Relaxed structures from a DFT study of the etch step (*Si)2SiF2 + F(g) → (*Si)SiF3 + *Si• (F• breaking the Si-Si back bond; once the site has reacted with 1 HF) on Si(111), with one H on each top Si atom

They can include metastable forms and reference structures, such as a clean host or a free molecule. Learned potentials proposed many of the starting structures, and made any amorphous part.

A slab (F3H18Si54), relaxed in r2SCAN+rVV10 with the first 27 atoms held:
75
Lattice="11.531 0 0 -5.7655 9.9861 0 0 0 25" pbc="T T F"
H 1.922 1.11 6
H 5.765 1.11 6
H 9.609 1.11 6
H 0 4.438 6
H 3.844 4.438 6
H 7.687 4.438 6
H -1.922 7.767 6
H 1.922 7.767 6
H 5.766 7.767 6
Si 1.922 1.11 7.496
Si 5.765 1.11 7.496
Si 9.609 1.11 7.496
Si 0 4.438 7.496
Si 3.844 4.438 7.496
Si 7.687 4.438 7.496
Si -1.922 7.767 7.496
Si 1.922 7.767 7.496
Si 5.766 7.767 7.496
Si 0 0 8.28
Si 3.844 0 8.28
Si 7.687 0 8.28
Si -1.922 3.329 8.28
Si 1.922 3.329 8.28
Si 5.766 3.329 8.28
Si -3.844 6.657 8.28
Si 0 6.657 8.28
Si 3.844 6.657 8.28
Si 3.843 0.032 10.641
Si 11.518 0.004 10.629
Si 5.762 3.327 10.639
Si 9.591 3.314 10.637
Si 0.033 6.634 10.629
Si -3.798 6.694 10.585
Si 3.853 6.653 10.632
Si 1.917 9.974 10.621
Si 1.927 3.316 10.657
Si 5.831 5.578 11.313
Si -0.012 2.22 11.435
Si 7.661 2.196 11.446
Si -1.914 5.552 11.38
Si -3.849 8.893 11.4
Si -0.013 8.872 11.391
Si 3.834 8.87 11.424
Si 3.851 2.241 11.523
Si 1.947 5.53 11.473
Si 5.855 5.565 13.623
H 4.593 4.762 13.742
Si -1.984 5.572 13.706
Si -3.914 8.834 13.739
Si -0.04 8.937 13.707
Si 7.647 2.141 13.806
Si -0.04 2.222 13.786
Si 1.814 5.571 13.838
Si 3.804 8.85 13.776
Si 3.776 2.156 13.919
Si 7.672 4.417 14.513
Si -0.129 4.463 14.53
Si 5.71 7.712 14.52
Si -1.949 7.814 14.495
Si 1.833 7.821 14.54
Si 1.829 1.027 14.565
Si 9.59 1.082 14.553
Si 5.722 1.467 15.048
Si 3.23 4.17 15.092
H 5.706 0.332 16.015
H 9.603 1.079 16.047
H -0.211 4.49 16.018
H 7.695 4.528 15.996
F 4.263 4.964 16.027
H 5.755 7.671 16.01
H -1.936 7.785 15.989
H 1.821 7.857 16.034
H 1.781 0.939 16.052
F 5.804 2.665 16.169
F 2.271 3.584 16.253

A slab (F3H18Si54, net moment 1 μB), relaxed in r2SCAN+rVV10 with the first 27 atoms held:
75
Lattice="11.531 0 0 -5.7655 9.9861 0 0 0 25" pbc="T T F"
H 1.922 1.11 6
H 5.765 1.11 6
H 9.609 1.11 6
H 0 4.438 6
H 3.844 4.438 6
H 7.687 4.438 6
H -1.922 7.767 6
H 1.922 7.767 6
H 5.766 7.767 6
Si 1.922 1.11 7.496
Si 5.765 1.11 7.496
Si 9.609 1.11 7.496
Si 0 4.438 7.496
Si 3.844 4.438 7.496
Si 7.687 4.438 7.496
Si -1.922 7.767 7.496
Si 1.922 7.767 7.496
Si 5.766 7.767 7.496
Si 0 0 8.28
Si 3.844 0 8.28
Si 7.687 0 8.28
Si -1.922 3.329 8.28
Si 1.922 3.329 8.28
Si 5.766 3.329 8.28
Si -3.844 6.657 8.28
Si 0 6.657 8.28
Si 3.844 6.657 8.28
Si 1.917 3.328 10.639
Si 5.768 3.339 10.646
Si 9.605 3.315 10.625
Si -3.814 6.666 10.607
Si -0.006 6.664 10.609
Si 3.852 6.657 10.622
Si 1.922 9.98 10.629
Si 5.766 9.976 10.626
Si 3.851 0.053 10.67
Si -0.004 2.206 11.412
Si 7.683 2.21 11.423
Si -1.908 5.534 11.393
Si 1.918 5.552 11.377
Si 5.797 5.57 11.379
Si -3.83 8.876 11.396
Si -0.001 8.872 11.411
Si 3.844 8.869 11.416
Si 3.841 2.293 11.54
Si -1.921 5.489 13.731
Si 1.841 5.529 13.688
Si 5.822 5.557 13.713
Si -3.847 8.782 13.733
Si -0.015 2.163 13.757
Si 7.661 2.178 13.774
Si 0.021 8.782 13.754
Si 3.84 8.84 13.767
Si 3.806 2.109 13.962
H 4.529 4.888 14.062
Si 1.845 0.965 14.545
Si 9.587 1.072 14.529
Si -0.003 4.381 14.512
Si 7.696 4.4 14.521
Si -1.916 7.696 14.515
Si 1.947 7.687 14.53
Si 5.759 7.732 14.529
Si 5.791 0.981 14.554
Si 3.898 3.379 15.936
H 1.726 0.897 16.029
H 5.871 0.95 16.046
H 9.6 1.081 16.024
H -0.007 4.42 16.004
H 7.786 4.46 16.006
H -1.929 7.704 16.009
H 1.927 7.68 16.023
H 5.787 7.733 16.023
F 2.915 4.591 16.232
F 5.333 3.912 16.354
F 3.554 2.322 17.067

A slab (F3H18Si54, net moment 1 μB), relaxed in r2SCAN+rVV10 with the first 27 atoms held:
75
Lattice="11.531 0 0 -5.7655 9.9861 0 0 0 25" pbc="T T F"
H 1.922 1.11 6
H 5.765 1.11 6
H 9.609 1.11 6
H 0 4.438 6
H 3.844 4.438 6
H 7.687 4.438 6
H -1.922 7.767 6
H 1.922 7.767 6
H 5.766 7.767 6
Si 1.922 1.11 7.496
Si 5.765 1.11 7.496
Si 9.609 1.11 7.496
Si 0 4.438 7.496
Si 3.844 4.438 7.496
Si 7.687 4.438 7.496
Si -1.922 7.767 7.496
Si 1.922 7.767 7.496
Si 5.766 7.767 7.496
Si 0 0 8.28
Si 3.844 0 8.28
Si 7.687 0 8.28
Si -1.922 3.329 8.28
Si 1.922 3.329 8.28
Si 5.766 3.329 8.28
Si -3.844 6.657 8.28
Si 0 6.657 8.28
Si 3.844 6.657 8.28
Si 7.683 0.003 10.629
Si 11.517 0.004 10.625
Si 1.919 3.325 10.638
Si 5.77 3.336 10.622
Si 9.601 3.335 10.626
Si -3.824 6.679 10.608
Si 3.852 6.655 10.646
Si -1.918 9.979 10.609
Si 0.048 6.637 10.669
Si -0.013 2.222 11.411
Si 3.846 2.213 11.377
Si 7.682 2.222 11.416
Si -1.917 5.56 11.395
Si 5.799 5.563 11.383
Si -3.848 8.896 11.394
Si -0.004 8.878 11.41
Si 3.834 8.877 11.423
Si 1.984 5.508 11.54
Si 3.79 2.164 13.687
Si -2.002 5.592 13.731
Si 5.807 5.593 13.718
Si -3.89 8.909 13.732
Si -0.055 2.234 13.756
Si 7.658 2.232 13.766
Si -0.068 8.941 13.752
Si 3.797 8.871 13.775
Si 1.81 5.566 13.961
H 4.581 4.816 14.081
Si 1.875 1.138 14.512
Si 9.569 1.107 14.528
Si 5.712 1.17 14.529
Si -0.161 4.443 14.544
Si 7.661 4.448 14.529
Si -1.976 7.807 14.514
Si 5.742 7.794 14.523
Si 1.826 7.849 14.554
Si 2.963 5.015 15.933
H 1.908 1.118 16.004
H 9.583 1.114 16.023
H 5.697 1.153 16.022
H -0.285 4.375 16.028
H 7.679 4.471 16.022
H -1.974 7.791 16.008
H 5.84 7.841 16.008
H 1.835 7.935 16.046
F 3.556 3.574 16.233
F 4.115 6.021 16.355
F 1.866 5.219 17.061

A slab (F3H18Si54, net moment 1 μB), relaxed in r2SCAN+rVV10 with the first 27 atoms held:
75
Lattice="11.531 0 0 -5.7655 9.9861 0 0 0 25" pbc="T T F"
H 1.922 1.11 6
H 5.765 1.11 6
H 9.609 1.11 6
H 0 4.438 6
H 3.844 4.438 6
H 7.687 4.438 6
H -1.922 7.767 6
H 1.922 7.767 6
H 5.766 7.767 6
Si 1.922 1.11 7.496
Si 5.765 1.11 7.496
Si 9.609 1.11 7.496
Si 0 4.438 7.496
Si 3.844 4.438 7.496
Si 7.687 4.438 7.496
Si -1.922 7.767 7.496
Si 1.922 7.767 7.496
Si 5.766 7.767 7.496
Si 0 0 8.28
Si 3.844 0 8.28
Si 7.687 0 8.28
Si -1.922 3.329 8.28
Si 1.922 3.329 8.28
Si 5.766 3.329 8.28
Si -3.844 6.657 8.28
Si 0 6.657 8.28
Si 3.844 6.657 8.28
Si 7.683 0.002 10.629
Si 11.517 0.004 10.625
Si 1.918 3.325 10.638
Si 5.77 3.336 10.622
Si 9.601 3.334 10.626
Si -3.824 6.679 10.608
Si 3.852 6.655 10.646
Si -1.918 9.978 10.609
Si 0.048 6.637 10.669
Si -0.014 2.221 11.411
Si 3.846 2.214 11.375
Si 7.681 2.222 11.416
Si -1.917 5.559 11.396
Si 5.799 5.563 11.382
Si -3.848 8.895 11.394
Si -0.004 8.876 11.411
Si 3.834 8.876 11.424
Si 1.984 5.508 11.539
Si 3.789 2.152 13.683
Si -2.001 5.591 13.732
Si 5.809 5.593 13.716
Si -3.891 8.908 13.732
Si -0.058 2.234 13.756
Si 7.656 2.233 13.767
Si -0.068 8.938 13.754
Si 3.796 8.871 13.775
Si 1.812 5.565 13.961
H 4.583 4.815 14.077
Si 1.871 1.137 14.513
Si 9.567 1.107 14.53
Si 5.711 1.169 14.529
Si -0.16 4.443 14.545
Si 7.66 4.448 14.53
Si -1.977 7.806 14.515
Si 5.741 7.794 14.524
Si 1.826 7.847 14.555
Si 2.97 5.011 15.93
H 1.908 1.12 16.005
H 9.581 1.115 16.024
H 5.691 1.155 16.021
H -0.282 4.374 16.028
H 7.674 4.471 16.023
H -1.977 7.79 16.01
H 5.84 7.843 16.008
H 1.835 7.93 16.047
F 3.578 3.573 16.217
F 4.115 6.023 16.357
F 1.874 5.198 17.061

A slab (F3H18Si54, net moment 1 μB), relaxed in r2SCAN+rVV10 with the first 27 atoms held:
75
Lattice="11.531 0 0 -5.7655 9.9861 0 0 0 25" pbc="T T F"
H 1.922 1.11 6
H 5.765 1.11 6
H 9.609 1.11 6
H 0 4.438 6
H 3.844 4.438 6
H 7.687 4.438 6
H -1.922 7.767 6
H 1.922 7.767 6
H 5.766 7.767 6
Si 1.922 1.11 7.496
Si 5.765 1.11 7.496
Si 9.609 1.11 7.496
Si 0 4.438 7.496
Si 3.844 4.438 7.496
Si 7.687 4.438 7.496
Si -1.922 7.767 7.496
Si 1.922 7.767 7.496
Si 5.766 7.767 7.496
Si 0 0 8.28
Si 3.844 0 8.28
Si 7.687 0 8.28
Si -1.922 3.329 8.28
Si 1.922 3.329 8.28
Si 5.766 3.329 8.28
Si -3.844 6.657 8.28
Si 0 6.657 8.28
Si 3.844 6.657 8.28
Si 1.917 3.328 10.639
Si 5.768 3.339 10.645
Si 9.605 3.315 10.625
Si -3.814 6.666 10.607
Si -0.006 6.663 10.609
Si 3.852 6.657 10.622
Si 1.922 9.98 10.629
Si 5.767 9.976 10.626
Si 3.851 0.053 10.67
Si -0.004 2.206 11.412
Si 7.683 2.209 11.422
Si -1.908 5.534 11.393
Si 1.918 5.552 11.377
Si 5.797 5.57 11.38
Si -3.83 8.876 11.396
Si -0.001 8.871 11.411
Si 3.844 8.869 11.416
Si 3.842 2.293 11.54
Si -1.922 5.489 13.731
Si 1.841 5.528 13.688
Si 5.821 5.557 13.713
Si -3.847 8.782 13.733
Si -0.015 2.163 13.757
Si 7.661 2.178 13.773
Si 0.021 8.781 13.754
Si 3.84 8.84 13.767
Si 3.807 2.108 13.962
H 4.528 4.888 14.062
Si 1.845 0.965 14.545
Si 9.588 1.072 14.529
Si -0.004 4.382 14.512
Si 7.695 4.4 14.521
Si -1.916 7.696 14.515
Si 1.948 7.687 14.531
Si 5.759 7.732 14.53
Si 5.792 0.981 14.554
Si 3.897 3.375 15.939
H 1.726 0.898 16.029
H 5.873 0.949 16.046
H 9.599 1.081 16.024
H -0.009 4.42 16.004
H 7.784 4.459 16.006
H -1.929 7.704 16.009
H 1.927 7.68 16.023
H 5.788 7.733 16.023
F 2.904 4.577 16.238
F 5.328 3.919 16.354
F 3.563 2.313 17.067

A slab (F3H18Si54, net moment 1 μB), relaxed in r2SCAN+rVV10 with the first 27 atoms held:
75
Lattice="11.531 0 0 -5.7655 9.9861 0 0 0 25" pbc="T T F"
H 1.922 1.11 6
H 5.765 1.11 6
H 9.609 1.11 6
H 0 4.438 6
H 3.844 4.438 6
H 7.687 4.438 6
H -1.922 7.767 6
H 1.922 7.767 6
H 5.766 7.767 6
Si 1.922 1.11 7.496
Si 5.765 1.11 7.496
Si 9.609 1.11 7.496
Si 0 4.438 7.496
Si 3.844 4.438 7.496
Si 7.687 4.438 7.496
Si -1.922 7.767 7.496
Si 1.922 7.767 7.496
Si 5.766 7.767 7.496
Si 0 0 8.28
Si 3.844 0 8.28
Si 7.687 0 8.28
Si -1.922 3.329 8.28
Si 1.922 3.329 8.28
Si 5.766 3.329 8.28
Si -3.844 6.657 8.28
Si 0 6.657 8.28
Si 3.844 6.657 8.28
Si 1.917 3.327 10.638
Si 5.768 3.337 10.646
Si 9.606 3.314 10.626
Si -3.813 6.664 10.608
Si -0.005 6.664 10.608
Si 3.853 6.656 10.622
Si 1.922 9.981 10.629
Si 5.767 9.975 10.626
Si 3.85 0.052 10.669
Si -0.004 2.205 11.412
Si 7.683 2.209 11.427
Si -1.905 5.533 11.395
Si 1.918 5.551 11.374
Si 5.798 5.568 11.381
Si -3.83 8.874 11.395
Si -0.001 8.873 11.409
Si 3.844 8.868 11.417
Si 3.841 2.292 11.541
Si -1.909 5.49 13.733
Si 1.847 5.531 13.683
Si 5.835 5.557 13.715
Si -3.847 8.78 13.73
Si -0.015 2.16 13.758
Si 7.66 2.18 13.78
Si 0.019 8.789 13.75
Si 3.839 8.839 13.768
Si 3.798 2.115 13.963
H 4.556 4.869 14.073
Si 1.845 0.962 14.546
Si 9.587 1.071 14.531
Si 0.009 4.379 14.512
Si 7.709 4.404 14.525
Si -1.913 7.699 14.513
Si 1.942 7.689 14.527
Si 5.759 7.732 14.531
Si 5.784 0.987 14.556
Si 3.913 3.411 15.923
H 1.725 0.885 16.029
H 5.857 0.942 16.048
H 9.603 1.078 16.025
H 0.016 4.418 16.004
H 7.8 4.47 16.009
H -1.925 7.709 16.008
H 1.919 7.681 16.02
H 5.79 7.734 16.024
F 3.045 4.711 16.201
F 5.386 3.818 16.354
F 3.458 2.402 17.058
